Relaxed surfaces of Sc3InN2 (P63/mmc)

Miller indices refer to the conventional cell with roughly a = 3.2 Å, c = 20.1 Å. A slab's termination, or an adsorbate's site, needn't be the most stable one. Unless it was free, the lattice is the bulk crystal's, which may come from another functional.

A (10-19) slab (12 In, 24 N and 36 Sc atoms), relaxed in r2SCAN+rVV10 with the first 29 atoms held:
72
Lattice="3.2277 0 0 1.6139 32.1229 0 0 0 25.2377" pbc="T T F"
N 3.228 4.121 10.812
Sc 1.614 21.985 10.835
Sc 3.228 1.832 10.926
Sc 3.228 13.802 11.017
N 1.614 31.666 11.04
N 1.614 15.24 11.33
Sc 1.614 29.498 11.307
In 3.228 9.315 11.361
Sc 3.228 16.799 11.795
In 3.228 24.282 12.23
Sc 1.614 4.099 12.284
N 1.614 18.358 12.261
N 1.614 1.932 12.55
Sc 3.228 19.796 12.573
Sc 3.228 31.766 12.664
Sc 1.614 11.613 12.756
N 3.228 29.477 12.779
Sc 3.228 27.309 13.045
In 1.614 7.126 13.099
N 3.228 13.051 13.068
Sc 1.614 14.61 13.534
Sc 3.228 1.91 14.022
N 3.228 16.169 13.999
In 1.614 22.093 13.968
Sc 1.614 17.607 14.311
N 1.614 31.865 14.288
Sc 1.614 29.577 14.403
Sc 3.228 9.423 14.494
N 1.614 27.288 14.517
Sc 3.228 5.929 7.524
Sc 3.228 18.212 7.595
Sc 3.228 1.916 7.832
N 3.228 3.915 7.78
In 3.228 13.771 7.806
N 1.614 19.583 7.918
Sc 3.228 21.082 8.414
Sc 1.614 8.402 8.729
N 1.614 22.703 8.789
In 3.228 28.732 8.757
N 1.614 6.261 9.038
Sc 3.228 24.072 9.076
N 1.614 1.72 9.241
Sc 1.614 4.016 9.239
Sc 1.614 15.976 9.271
In 1.614 11.516 9.539
N 3.228 17.429 9.59
Sc 3.228 31.687 9.583
Sc 1.614 18.959 10.089
In 1.614 26.441 10.333
Sc 3.228 6.325 10.545
N 3.228 20.534 10.505
Sc 1.614 25.126 14.75
N 1.614 10.871 14.819
In 3.228 4.977 14.965
Sc 3.228 12.447 15.239
N 1.614 13.977 15.738
Sc 3.228 31.893 15.71
In 3.228 19.9 15.801
N 3.228 24.984 16.007
Sc 3.228 15.429 16.059
N 3.228 29.822 16.062
Sc 1.614 7.33 16.25
Sc 3.228 27.202 16.394
N 3.228 8.698 16.534
Sc 3.228 23.091 16.512
In 1.614 2.703 16.562
Sc 1.614 10.321 16.911
N 3.228 11.817 17.409
In 1.614 17.635 17.528
N 1.614 27.745 17.512
Sc 1.614 29.611 17.474
Sc 1.614 13.189 17.733

A (20-23) slab (16 In, 32 N and 48 Sc atoms), relaxed in r2SCAN+rVV10 with the first 51 atoms held:
96
Lattice="3.2277 0 0 1.6139 40.8198 0 0 0 29.2003" pbc="T T F"
Sc 3.228 16.746 11.843
Sc 1.614 21.777 11.948
Sc 1.614 39.671 11.895
In 1.614 14.087 12.237
Sc 1.614 31.934 12.175
N 3.228 10.314 12.397
N 3.228 38.175 12.533
N 3.228 20.471 12.625
Sc 3.228 29.323 12.579
N 1.614 7.512 12.761
In 3.228 3.739 12.921
Sc 1.614 26.711 12.983
Sc 1.614 36.868 13.211
Sc 1.614 1.08 13.315
Sc 1.614 18.974 13.263
Sc 1.614 11.237 13.543
In 3.228 34.21 13.605
N 1.614 30.437 13.765
Sc 3.228 8.626 13.947
N 3.228 17.478 13.901
N 1.614 40.594 13.993
N 3.228 27.635 14.129
In 1.614 23.861 14.289
Sc 1.614 6.014 14.351
Sc 1.614 16.171 14.579
Sc 3.228 39.097 14.631
Sc 3.228 21.203 14.683
Sc 3.228 31.36 14.911
In 3.228 13.513 14.973
N 1.614 9.74 15.133
Sc 1.614 28.749 15.315
N 1.614 37.6 15.269
N 1.614 19.897 15.361
N 3.228 6.938 15.497
In 1.614 3.164 15.657
Sc 3.228 26.137 15.719
Sc 3.228 36.294 15.947
Sc 3.228 18.4 15.999
Sc 3.228 0.506 16.051
Sc 3.228 10.663 16.279
In 1.614 33.636 16.341
N 3.228 29.863 16.501
N 1.614 16.903 16.637
Sc 1.614 8.052 16.683
N 3.228 40.02 16.729
N 1.614 27.06 16.865
In 3.228 23.287 17.025
Sc 3.228 5.44 17.087
Sc 3.228 15.597 17.315
Sc 1.614 20.629 17.419
Sc 1.614 38.523 17.367
In 3.228 4.926 7.443
Sc 1.614 27.931 7.682
Sc 1.614 2.231 7.903
N 3.228 0.986 8.566
In 1.614 24.937 8.628
N 3.228 28.764 8.67
Sc 1.614 7.213 8.951
Sc 3.228 22.295 9.255
Sc 3.228 40.297 9.284
N 1.614 38.837 9.841
N 1.614 21.054 9.915
Sc 1.614 29.87 9.998
In 1.614 4.355 10.12
N 3.228 8.073 10.06
Sc 3.228 27.218 10.258
Sc 3.228 37.515 10.426
Sc 3.228 1.724 10.604
Sc 3.228 19.524 10.653
In 1.614 34.829 10.876
N 3.228 30.899 11.093
N 1.614 0.366 11.248
N 1.614 18.09 11.226
Sc 1.614 9.204 11.329
N 1.614 28.201 11.384
In 3.228 24.433 11.48
Sc 3.228 6.565 11.611
Sc 1.614 30.835 17.63
In 1.614 12.939 17.784
N 3.228 9.157 17.873
Sc 3.228 28.16 17.906
N 3.228 19.284 18.036
N 3.228 37.007 18.015
N 1.614 6.411 18.182
Sc 1.614 17.85 18.61
Sc 1.614 35.721 18.634
Sc 1.614 10.147 19.001
N 1.614 29.283 19.219
In 3.228 33.104 19.24
Sc 3.228 7.505 19.266
N 3.228 16.319 19.347
Sc 1.614 15.078 20.006
Sc 3.228 30.121 20.202
N 1.614 8.586 20.588
In 3.228 12.432 20.627
Sc 3.228 9.43 21.573

A (10-13) slab (8 In, 16 N and 24 Sc atoms), relaxed in r2SCAN+rVV10 with the first 21 atoms held:
48
Lattice="3.2277 0 0 1.6139 21.6635 0 0 0 27.983" pbc="T T F"
N 1.614 16.827 11.757
In 1.614 12.731 12.058
Sc 3.228 15.416 12.175
Sc 1.614 4.404 12.605
Sc 3.228 7.045 12.703
Sc 1.614 9.685 12.801
Sc 1.614 20.337 13.231
In 1.614 1.358 13.347
N 3.228 18.926 13.649
N 3.228 5.093 13.905
Sc 1.614 17.335 13.992
N 1.614 7.914 14.078
N 3.228 15.745 14.334
In 3.228 11.649 14.636
Sc 1.614 14.334 14.753
Sc 3.228 3.322 15.182
Sc 1.614 5.963 15.28
Sc 3.228 8.603 15.378
Sc 3.228 19.255 15.808
In 3.228 0.276 15.925
N 1.614 17.844 16.226
Sc 1.614 6.629 7.631
In 1.614 3.514 7.989
Sc 3.228 0.811 8.128
N 3.228 21.132 8.546
N 3.228 7.256 8.764
Sc 1.614 19.519 8.981
N 3.228 17.962 9.252
Sc 1.614 16.598 9.62
Sc 3.228 5.431 10.022
Sc 1.614 8.077 10.275
In 3.228 2.478 10.702
Sc 3.228 21.465 10.691
N 1.614 20.022 11.072
N 1.614 6.174 11.32
N 3.228 8.876 11.55
Sc 3.228 18.43 11.459
N 1.614 4.122 16.422
Sc 3.228 16.317 16.461
N 3.228 6.816 16.652
N 1.614 14.67 16.889
Sc 3.228 13.343 17.308
In 1.614 10.635 17.391
Sc 3.228 4.906 17.697
Sc 1.614 7.557 17.955
N 1.614 5.684 19.198
In 3.228 9.286 19.942
Sc 3.228 6.262 20.353

A (10-18) slab (12 In, 24 N and 36 Sc atoms), relaxed in r2SCAN+rVV10 with the first 26 atoms held:
72
Lattice="3.2277 0 0 0 29.9842 0 0 0 25.4878" pbc="T T F"
Sc 1.614 25.956 10.589
Sc 0 2.741 11.174
Sc 0 10.269 11.21
N 1.614 11.723 11.439
N 0 0.593 11.566
In 0 5.81 11.813
Sc 0 13.306 11.813
In 0 20.803 11.813
Sc 0 28.299 11.813
N 0 26.02 12.059
N 1.614 14.89 12.187
Sc 0 16.344 12.416
Sc 0 23.872 12.451
Sc 1.614 0.657 13.036
Sc 1.614 8.185 13.072
N 0 9.638 13.301
N 1.614 28.492 13.428
In 1.614 3.726 13.675
Sc 1.614 11.222 13.675
In 1.614 18.718 13.675
Sc 1.614 26.214 13.675
N 1.614 23.935 13.922
N 0 12.805 14.049
Sc 1.614 14.259 14.278
Sc 1.614 21.787 14.314
Sc 0 28.556 14.899
Sc 0 6.599 7.361
Sc 0 14.51 7.533
N 1.614 15.894 7.795
N 0 4.676 7.974
In 0 9.94 7.978
In 0 25.136 8.059
Sc 0 2.366 8.226
Sc 0 17.418 8.225
N 0 0.267 8.519
N 1.614 19.055 8.516
Sc 0 20.438 8.71
Sc 0 28.193 8.706
Sc 1.614 4.8 9.269
Sc 1.614 12.346 9.33
N 1.614 2.635 9.634
N 0 13.805 9.565
In 1.614 7.889 9.845
In 1.614 22.917 9.782
Sc 1.614 0.394 9.94
Sc 1.614 15.374 9.988
N 1.614 28.134 10.136
N 0 16.972 10.331
Sc 1.614 18.438 10.608
Sc 0 6.09 14.88
N 1.614 7.557 15.157
N 0 26.378 15.351
Sc 0 9.154 15.5
Sc 0 24.135 15.548
In 0 16.639 15.643
In 0 1.611 15.706
N 1.614 10.723 15.922
N 0 21.893 15.854
Sc 0 12.182 16.158
Sc 0 19.729 16.219
Sc 1.614 4.09 16.778
Sc 1.614 26.32 16.782
N 0 5.473 16.971
N 1.614 24.261 16.969
Sc 1.614 7.11 17.263
Sc 1.614 22.162 17.262
In 1.614 29.376 17.429
In 1.614 14.588 17.51
N 1.614 19.852 17.514
N 0 8.634 17.693
Sc 1.614 10.018 17.954
Sc 1.614 17.929 18.127

A (1 0 -1 10) slab (14 In, 28 N and 42 Sc atoms), relaxed in r2SCAN+rVV10 with the first 49 atoms held:
84
Lattice="3.2277 0 0 0 34.3561 0 0 0 30.3001" pbc="T T F"
Sc 0 5.728 12.016
Sc 0 1.258 12.171
N 0 3.55 12.172
Sc 1.614 18.436 12.171
N 0 33.322 12.169
Sc 0 31.144 12.326
N 0 19.97 12.714
Sc 0 13.208 12.867
In 0 8.71 12.983
In 1.614 25.888 12.983
Sc 1.614 21.39 13.099
N 1.614 14.628 13.252
Sc 1.614 3.454 13.641
N 1.614 1.275 13.798
Sc 0 16.162 13.796
N 1.614 31.048 13.794
Sc 1.614 33.34 13.796
Sc 1.614 28.87 13.951
N 1.614 17.695 14.339
Sc 1.614 10.934 14.492
In 1.614 6.436 14.608
In 0 23.614 14.608
Sc 0 19.116 14.724
N 0 12.354 14.877
Sc 0 1.18 15.266
Sc 1.614 13.887 15.421
N 0 28.774 15.419
Sc 0 31.066 15.421
N 0 33.357 15.423
Sc 0 26.595 15.576
N 0 15.421 15.964
Sc 0 8.659 16.118
In 0 4.161 16.234
In 1.614 21.339 16.234
Sc 1.614 16.841 16.349
N 1.614 10.08 16.503
Sc 1.614 33.261 16.891
Sc 0 11.613 17.046
N 1.614 26.5 17.044
Sc 1.614 28.791 17.046
N 1.614 31.083 17.048
Sc 1.614 24.321 17.201
N 1.614 13.147 17.59
Sc 1.614 6.385 17.743
In 1.614 1.887 17.859
In 0 19.065 17.859
Sc 0 14.567 17.975
N 0 7.805 18.128
Sc 0 30.987 18.516
Sc 1.614 3.386 7.54
In 0 32.491 8.241
N 0 3.419 8.857
Sc 0 5.833 9.018
Sc 0 1.201 9.078
N 0 7.767 9.085
In 1.614 30.314 9.796
Sc 1.614 8.185 10.141
N 1.614 1.198 10.54
N 1.614 5.727 10.54
Sc 1.614 3.479 10.556
Sc 1.614 33.377 10.718
In 1.614 11.11 11.307
Sc 1.614 15.544 11.295
In 0 28.112 11.363
N 0 16.912 11.653
N 0 24.509 18.335
Sc 0 26.41 18.618
Sc 1.614 9.35 18.679
N 0 28.832 18.742
N 0 10.87 19.215
Sc 0 4.103 19.309
Sc 1.614 12.296 19.609
In 0 33.956 19.617
N 1.614 5.523 19.739
Sc 1.614 28.798 20.118
Sc 0 7.084 20.252
N 1.614 8.594 20.832
Sc 1.614 1.909 20.978
In 1.614 31.642 21.114
N 0 3.262 21.317
Sc 0 10.009 21.263
Sc 1.614 4.857 21.787
N 0 6.314 22.364
Sc 1.614 7.669 22.79

A (10-15) slab (10 In, 20 N and 30 Sc atoms), relaxed in r2SCAN+rVV10 with the first 22 atoms held:
60
Lattice="3.2277 0 0 1.6139 24.3787 0 0 0 25.7789" pbc="T T F"
N 3.228 16.342 10.884
Sc 1.614 17.969 10.885
N 3.228 19.596 10.887
Sc 1.614 14.874 10.995
N 3.228 7.139 11.268
Sc 1.614 2.418 11.376
In 3.228 23.663 11.458
Sc 3.228 4.978 12.031
In 1.614 10.672 12.603
Sc 1.614 7.538 12.685
N 3.228 2.817 12.793
Sc 3.228 19.461 13.067
N 1.614 14.739 13.174
Sc 3.228 16.366 13.176
N 1.614 17.993 13.177
Sc 3.228 13.272 13.285
N 1.614 5.537 13.559
Sc 3.228 0.815 13.667
In 1.614 22.06 13.748
Sc 1.614 3.375 14.321
In 3.228 9.069 14.893
Sc 3.228 5.936 14.975
Sc 3.228 7.868 7.589
Sc 1.614 10.607 7.997
In 1.614 13.836 7.982
N 3.228 6.032 8.421
Sc 3.228 22.603 8.527
Sc 3.228 16.536 8.691
N 1.614 17.979 8.666
Sc 3.228 19.544 8.722
N 1.614 21.201 8.652
N 1.614 8.653 8.932
In 3.228 0.862 9.045
Sc 3.228 4.093 9.083
Sc 1.614 6.545 9.782
In 3.228 12.257 10.196
Sc 3.228 9.152 10.361
N 1.614 4.397 10.478
Sc 1.614 21.089 10.826
N 1.614 1.177 14.984
Sc 1.614 14.785 15.431
Sc 1.614 17.859 15.37
Sc 1.614 11.65 15.525
N 3.228 13.143 15.459
N 3.228 16.394 15.487
N 3.228 3.997 15.806
Sc 3.228 23.594 15.916
In 3.228 20.427 16.106
Sc 3.228 1.699 16.891
Sc 1.614 4.303 17.226
N 1.614 23.809 17.158
In 1.614 7.554 17.267
Sc 3.228 13.205 17.617
N 1.614 11.552 17.694
N 1.614 14.762 17.676
Sc 3.228 16.197 17.662
N 1.614 2.5 17.808
Sc 3.228 10.153 17.826
Sc 1.614 22.149 18.187
In 1.614 18.912 18.378

A (10-17) slab (12 In, 24 N and 36 Sc atoms), relaxed in r2SCAN+rVV10 with the first 26 atoms held:
72
Lattice="3.2277 0 0 1.6139 27.9616 0 0 0 26.4831" pbc="T T F"
N 3.228 5.479 11.046
Sc 3.228 3.222 11.444
N 3.228 0.965 11.841
In 1.614 23.705 11.943
Sc 1.614 13.155 12.043
N 3.228 14.62 12.174
Sc 1.614 16.225 12.442
Sc 1.614 26.809 12.376
Sc 1.614 5.641 12.509
N 3.228 17.83 12.71
Sc 1.614 19.296 12.841
In 1.614 8.746 12.941
N 1.614 3.523 13.043
Sc 1.614 1.266 13.44
N 3.228 26.971 13.838
In 3.228 21.748 13.94
Sc 3.228 11.198 14.04
N 1.614 12.664 14.171
Sc 3.228 14.269 14.439
Sc 3.228 24.853 14.372
Sc 3.228 3.685 14.505
N 1.614 15.874 14.707
Sc 3.228 17.34 14.838
In 3.228 6.79 14.938
N 3.228 1.567 15.039
Sc 1.614 27.272 15.437
Sc 3.228 6.83 7.537
In 1.614 27.748 7.892
N 3.228 4.886 8.06
Sc 1.614 17.137 8.093
N 3.228 18.535 8.259
Sc 3.228 2.867 8.374
Sc 1.614 9.461 8.388
Sc 1.614 20.086 8.582
In 1.614 12.669 8.845
N 3.228 21.737 8.763
Sc 1.614 23.13 8.866
N 1.614 7.377 8.995
Sc 1.614 5.153 9.484
N 1.614 2.924 9.801
In 3.228 25.674 9.779
Sc 3.228 15.11 10.034
N 1.614 16.58 10.169
Sc 1.614 0.8 10.356
Sc 3.228 7.624 10.485
Sc 3.228 18.168 10.482
N 1.614 19.783 10.713
In 3.228 10.703 10.841
Sc 3.228 21.263 10.894
N 1.614 24.997 15.731
Sc 1.614 9.226 15.986
In 1.614 19.752 15.991
N 3.228 10.707 16.161
Sc 1.614 22.902 16.329
Sc 1.614 12.324 16.397
Sc 1.614 1.767 16.494
N 3.228 13.914 16.711
Sc 1.614 15.384 16.847
In 1.614 4.868 17.021
N 3.228 27.662 17.008
N 3.228 22.91 17.589
Sc 3.228 25.192 17.691
Sc 3.228 7.365 18.012
In 3.228 17.833 18.044
N 1.614 8.755 18.117
Sc 3.228 10.407 18.295
Sc 3.228 21.1 18.336
Sc 1.614 27.711 18.456
N 1.614 11.956 18.619
N 1.614 25.837 18.722
Sc 3.228 13.354 18.786
In 3.228 2.92 18.943
